Relaxed structures: P4/nmm LaCuOS(001) on Pnma Sr2Sn(001)

6 cells of LaCuOS(001) on 2 of Sr2Sn(001), with [110] along [010]; the film is strained by −0.3% and −4.6% in the plane and +2.7% along its normal. The learned potential PET-MAD placed the film on the substrate, for up to three pairs of terminations. DFT then relaxed up to 6 Å on each side of the interface, with the rest of the substrate held and the rest of the film rigid, and the same atoms of each slab alone.

The interface (36 Cu, 36 La, 36 O, 36 S, 20 Sn and 40 Sr atoms), relaxed in r2SCAN+rVV10:
204
Lattice="5.3505 0 0 0 16.7763 0 0 0 64" pbc="T T F"
Sr 4.013 3.938 7.03
Sr 4.013 12.326 7.03
Sr 1.33 7.216 7.744
Sr 1.33 15.604 7.744
Sn 1.337 2.15 7.771
Sn 1.337 10.538 7.771
Sr 4.01 1.193 9.444
Sr 4.01 9.581 9.444
Sn 4.008 6.256 9.662
Sn 4.008 14.644 9.662
Sr 1.336 4.05 10.517
Sr 1.336 12.438 10.517
Sr 1.338 8.209 11.883
Sr 1.338 16.598 11.883
Sn 4.013 2.107 12.63
Sn 4.013 10.495 12.63
Sr 4.013 5.503 12.964
Sr 4.013 13.891 12.964
Sr 1.338 2.885 14.45
Sr 1.338 11.273 14.45
Sn 1.338 6.281 14.784
Sn 1.338 14.669 14.784
Sr 4.013 0.179 15.531
Sr 4.013 8.567 15.531
Sr 4.013 4.373 16.921
Sr 4.013 12.761 16.921
Sn 1.338 2.087 17.668
Sn 1.338 10.475 17.668
Sr 1.338 7.079 18.003
Sr 1.338 15.467 18.003
Sr 4.013 1.309 19.489
Sr 4.013 9.697 19.489
Sn 4.013 6.301 19.823
Sn 4.013 14.689 19.823
Sr 1.338 4.015 20.57
Sr 1.338 12.403 20.57
Sr 1.338 8.209 21.96
Sr 1.338 16.598 21.96
Sn 4.013 2.107 22.707
Sn 4.013 10.495 22.707
Sr 4.013 5.503 23.042
Sr 4.013 13.891 23.042
Sr 1.338 2.885 24.528
Sr 1.338 11.273 24.528
Sn 1.338 6.281 24.862
Sn 1.338 14.669 24.862
Sr 4.013 0.179 25.609
Sr 4.013 8.567 25.609
Sr 4.014 12.612 26.82
Sr 4.103 4.286 26.915
Sn 1.436 2.193 27.836
Sn 1.345 10.607 27.798
Sr 1.565 7.349 27.948
Sr 1.204 15.721 28.074
Sn 4.298 6.366 29.373
Sn 3.851 14.498 29.415
Sr 4.023 1.384 30.074
Sr 3.97 9.722 30.19
Sr 1.229 12.601 30.502
Sr 1.559 4.404 30.597
Cu 0.802 7.335 31.037
Cu 2.348 15.526 31.185
Cu 5.204 15.495 31.322
Cu 1.202 0.914 31.592
Cu 3.668 6.99 31.682
Cu 3.897 13.24 31.68
S 0.111 2.685 32.477
S 2.907 11.402 32.557
S 5.303 8.541 32.719
S 2.926 0.135 32.841
S 2.647 5.602 33.032
S 0.235 14.047 33.012
La 0.136 0.091 34.536
La 2.771 2.885 34.471
La 0.048 5.704 34.486
La 2.727 8.475 34.477
La 0.099 11.295 34.482
La 2.813 14.097 34.559
O 1.458 1.511 35.812
O 4.129 1.507 35.79
O 1.408 4.282 35.78
O 4.095 4.279 35.801
O 1.389 7.1 35.812
O 4.07 7.107 35.804
O 1.421 9.893 35.78
O 4.092 9.889 35.757
O 1.461 12.67 35.819
O 4.138 12.666 35.83
O 1.472 15.486 35.865
O 4.146 15.489 35.864
La 2.799 0.123 37.141
La 0.099 2.904 37.111
La 2.744 5.685 37.087
La 0.072 8.5 37.1
La 2.778 11.27 37.111
La 0.125 14.071 37.143
S 0.099 0.101 38.768
S 2.775 2.897 38.768
S 0.099 5.693 38.768
S 2.775 8.489 38.768
S 0.099 11.285 38.768
S 2.775 14.081 38.768
Cu 1.437 1.501 40.162
Cu 4.112 1.502 40.161
Cu 1.436 4.298 40.161
Cu 4.112 4.297 40.162
Cu 1.437 7.093 40.162
Cu 4.112 7.094 40.161
Cu 1.436 9.89 40.161
Cu 4.112 9.889 40.162
Cu 1.437 12.685 40.162
Cu 4.112 12.686 40.161
Cu 1.436 15.482 40.161
Cu 4.112 15.481 40.162
S 2.775 0.101 41.557
S 0.1 2.897 41.557
S 2.775 5.693 41.557
S 0.1 8.489 41.557
S 2.775 11.285 41.557
S 0.1 14.081 41.557
La 0.098 0.102 43.203
La 2.773 2.898 43.203
La 0.098 5.694 43.203
La 2.773 8.49 43.203
La 0.098 11.286 43.203
La 2.773 14.082 43.203
O 1.435 1.499 44.508
O 4.111 1.5 44.507
O 1.436 4.296 44.507
O 4.111 4.295 44.508
O 1.435 7.091 44.508
O 4.111 7.092 44.507
O 1.436 9.888 44.507
O 4.111 9.887 44.508
O 1.435 12.683 44.508
O 4.111 12.684 44.507
O 1.436 15.48 44.507
O 4.111 15.48 44.508
La 2.774 0.103 45.812
La 0.099 2.9 45.812
La 2.774 5.695 45.812
La 0.099 8.492 45.812
La 2.774 11.288 45.812
La 0.099 14.084 45.812
S 0.099 0.101 47.459
S 2.775 2.897 47.459
S 0.099 5.693 47.459
S 2.775 8.489 47.459
S 0.099 11.285 47.459
S 2.775 14.081 47.459
Cu 1.437 1.501 48.852
Cu 4.112 1.502 48.851
Cu 1.436 4.298 48.851
Cu 4.112 4.297 48.852
Cu 1.437 7.093 48.852
Cu 4.112 7.094 48.851
Cu 1.436 9.89 48.851
Cu 4.112 9.889 48.852
Cu 1.437 12.685 48.852
Cu 4.112 12.686 48.851
Cu 1.436 15.482 48.851
Cu 4.112 15.481 48.852
S 2.775 0.101 50.247
S 0.1 2.897 50.247
S 2.775 5.693 50.247
S 0.1 8.489 50.247
S 2.775 11.285 50.247
S 0.1 14.081 50.247
La 0.099 0.101 51.868
La 2.774 2.897 51.868
La 0.099 5.693 51.868
La 2.774 8.489 51.868
La 0.099 11.285 51.868
La 2.774 14.081 51.868
O 1.438 1.498 53.17
O 4.111 1.498 53.184
O 1.436 4.294 53.184
O 4.113 4.295 53.17
O 1.438 7.091 53.17
O 4.111 7.09 53.184
O 1.436 9.886 53.184
O 4.113 9.887 53.17
O 1.438 12.683 53.17
O 4.111 12.682 53.184
O 1.436 15.478 53.184
O 4.113 15.479 53.17
La 2.774 0.101 54.467
La 0.099 2.897 54.467
La 2.774 5.693 54.467
La 0.099 8.489 54.467
La 2.774 11.285 54.467
La 0.099 14.081 54.467
S 0.104 0.086 56.224
S 2.779 2.882 56.224
S 0.104 5.678 56.224
S 2.779 8.474 56.224
S 0.104 11.27 56.224
S 2.779 14.066 56.224
Cu 4.12 1.486 57.073
Cu 1.444 4.282 57.073
Cu 4.12 7.078 57.073
Cu 1.444 9.874 57.073
Cu 4.12 12.67 57.073
Cu 1.444 15.466 57.073

The strained slab of P4/nmm LaCuOS(001) alone (36 Cu, 36 La, 36 O and 36 S atoms), relaxed in r2SCAN+rVV10:
144
Lattice="5.3505 0 0 0 16.7763 0 0 0 38.4" pbc="T T F"
Cu 1.322 1.513 6.634
Cu 3.992 12.748 6.63
Cu 4.288 15.395 6.572
Cu 1.602 15.649 6.57
Cu 1.513 7.132 6.783
Cu 4.188 7.13 6.782
S 0.423 13.9 6.933
S 3.092 0.35 6.973
S 2.849 5.528 7.245
S 0.174 8.733 7.25
S 0.149 2.908 7.715
S 2.823 11.357 7.717
La 2.838 2.976 9.209
La 0.179 5.693 9.228
La 2.854 8.574 9.228
La 0.161 11.291 9.207
La 0.133 0.219 9.301
La 2.807 14.049 9.299
O 1.512 7.133 10.508
O 4.187 7.133 10.508
O 1.475 15.523 10.513
O 4.15 15.52 10.512
O 1.51 1.535 10.566
O 4.153 1.537 10.585
O 1.518 4.341 10.571
O 4.178 4.34 10.554
O 1.502 9.927 10.553
O 4.192 9.926 10.572
O 1.476 12.73 10.582
O 4.183 12.733 10.563
La 2.848 5.759 11.841
La 0.172 8.508 11.841
La 2.822 0.133 11.872
La 0.165 2.956 11.863
La 2.839 11.312 11.862
La 0.146 14.133 11.871
S 0.161 0.143 13.497
S 2.836 2.939 13.497
S 0.161 5.735 13.497
S 2.836 8.531 13.497
S 0.161 11.327 13.497
S 2.836 14.123 13.497
Cu 1.498 1.543 14.89
Cu 4.173 1.543 14.89
Cu 1.498 4.339 14.89
Cu 4.173 4.339 14.89
Cu 1.498 7.135 14.89
Cu 4.173 7.135 14.89
Cu 1.498 9.932 14.89
Cu 4.173 9.931 14.89
Cu 1.498 12.727 14.89
Cu 4.173 12.728 14.89
Cu 1.498 15.524 14.89
Cu 4.173 15.523 14.89
S 2.836 0.143 16.286
S 0.161 2.939 16.286
S 2.836 5.735 16.286
S 0.161 8.531 16.286
S 2.836 11.327 16.286
S 0.161 14.123 16.286
La 0.159 0.144 17.932
La 2.834 2.94 17.932
La 0.159 5.736 17.932
La 2.834 8.532 17.932
La 0.159 11.328 17.932
La 2.834 14.124 17.932
O 1.497 1.541 19.237
O 4.172 1.542 19.236
O 1.497 4.338 19.236
O 4.172 4.337 19.237
O 1.497 7.133 19.237
O 4.172 7.134 19.236
O 1.497 9.93 19.236
O 4.172 9.929 19.237
O 1.497 12.725 19.237
O 4.172 12.726 19.236
O 1.497 15.522 19.236
O 4.172 15.521 19.237
La 2.835 0.145 20.541
La 0.16 2.941 20.541
La 2.835 5.737 20.541
La 0.16 8.533 20.541
La 2.835 11.329 20.541
La 0.16 14.125 20.541
S 0.161 0.143 22.188
S 2.836 2.939 22.188
S 0.161 5.735 22.188
S 2.836 8.531 22.188
S 0.161 11.327 22.188
S 2.836 14.123 22.188
Cu 1.498 1.543 23.581
Cu 4.173 1.543 23.58
Cu 1.498 4.339 23.58
Cu 4.173 4.339 23.581
Cu 1.498 7.135 23.581
Cu 4.173 7.135 23.58
Cu 1.498 9.932 23.58
Cu 4.173 9.931 23.581
Cu 1.498 12.727 23.581
Cu 4.173 12.728 23.58
Cu 1.498 15.524 23.58
Cu 4.173 15.523 23.581
S 2.836 0.143 24.976
S 0.161 2.939 24.976
S 2.836 5.735 24.976
S 0.161 8.531 24.976
S 2.836 11.327 24.976
S 0.161 14.123 24.976
La 0.16 0.143 26.597
La 2.835 2.939 26.597
La 0.16 5.735 26.597
La 2.835 8.531 26.597
La 0.16 11.327 26.597
La 2.835 14.123 26.597
O 1.5 1.54 27.899
O 4.173 1.54 27.913
O 1.498 4.336 27.913
O 4.175 4.336 27.899
O 1.5 7.132 27.899
O 4.173 7.132 27.913
O 1.498 9.928 27.913
O 4.175 9.928 27.899
O 1.5 12.724 27.899
O 4.173 12.724 27.913
O 1.498 15.52 27.913
O 4.175 15.52 27.899
La 2.836 0.143 29.196
La 0.161 2.939 29.196
La 2.836 5.735 29.196
La 0.161 8.531 29.196
La 2.836 11.327 29.196
La 0.161 14.123 29.196
S 0.165 0.128 30.953
S 2.84 2.924 30.953
S 0.165 5.72 30.953
S 2.84 8.516 30.953
S 0.165 11.312 30.953
S 2.84 14.108 30.953
Cu 4.181 1.528 31.802
Cu 1.506 4.324 31.802
Cu 4.181 7.12 31.802
Cu 1.506 9.916 31.802
Cu 4.181 12.712 31.802
Cu 1.506 15.508 31.802
